Relaxed point defects in AlGa4Sb5 (R3m)

Each is one defect in a periodic cell, named by the atoms that it adds and removes. Nearby atoms may have rearranged, and its site needn't be the most stable one. Unless it was free, the lattice is the bulk crystal's, which may come from another functional.

One Ga vacancy (Al7Ga27Sb35), relaxed in r2SCAN+rVV10:
69
Lattice="8.649 7.4903 0 -10.8113 3.7451 0 -8.649 -9.987 17.6538" pbc="T T T"
Al -4.325 7.489 0.003
Sb -4.315 0.005 2.646
Sb -0.003 -0.005 2.661
Sb -6.491 3.738 2.666
Sb -2.158 3.744 2.676
Sb 2.164 3.74 2.672
Sb -4.336 7.479 2.684
Sb -0.001 7.482 2.657
Ga -2.169 -1.253 3.56
Ga -8.654 2.491 3.554
Ga -4.319 2.492 3.563
Ga 0 2.488 3.568
Ga -6.505 6.224 3.586
Ga -2.164 6.247 3.57
Ga 2.167 6.245 3.55
Sb -6.488 -1.258 6.198
Sb -2.151 -1.253 6.209
Sb -8.677 2.486 6.207
Sb -4.32 2.473 6.215
Sb -0.01 2.464 6.222
Sb -6.519 6.213 6.243
Sb -2.164 6.239 6.218
Ga -4.323 -2.508 7.084
Ga -6.502 1.247 7.08
Ga -4.33 4.978 7.08
Ga -0.004 4.973 7.087
Ga -10.823 1.234 7.171
Ga -2.172 1.228 7.179
Ga 2.125 1.212 7.192
Sb -12.965 -2.506 9.717
Sb -8.669 -2.494 9.729
Sb -4.319 -2.523 9.728
Sb -6.482 1.262 9.722
Sb -1.922 1.072 9.817
Sb -10.805 1.564 9.803
Sb 1.912 1.095 9.858
Ga -12.875 0.037 10.539
Ga -4.262 0.023 10.544
Ga -8.72 0.059 10.548
Ga -10.811 -3.863 10.558
Ga -6.505 -3.831 10.565
Ga -6.55 3.794 10.564
Sb 0.036 0.04 12.896
Sb -15.128 -3.743 13.219
Sb -10.785 -3.742 13.214
Sb -6.495 -3.732 13.218
Sb -2.148 -3.719 13.2
Sb -8.643 0.036 13.206
Sb -4.303 0.005 13.201
Ga -2.069 -1.187 14.014
Ga -8.718 2.565 14.046
Ga -8.64 -5.069 14.063
Ga -12.953 -4.988 14.087
Ga -4.323 -4.981 14.08
Ga -10.803 -1.232 14.082
Ga -6.482 -1.227 14.083
Sb -17.303 -4.982 16.723
Sb -12.968 -4.992 16.749
Sb -8.64 -5.001 16.734
Sb -4.315 -4.986 16.743
Sb -10.811 -1.251 16.746
Sb -6.482 -1.242 16.74
Sb -2.134 -1.227 16.699
Al -15.139 -6.233 17.634
Al -10.801 -6.239 17.646
Al -6.481 -6.24 17.645
Al -8.644 -2.499 17.631
Al -4.303 -2.48 17.615
Al 0.003 -2.492 17.631
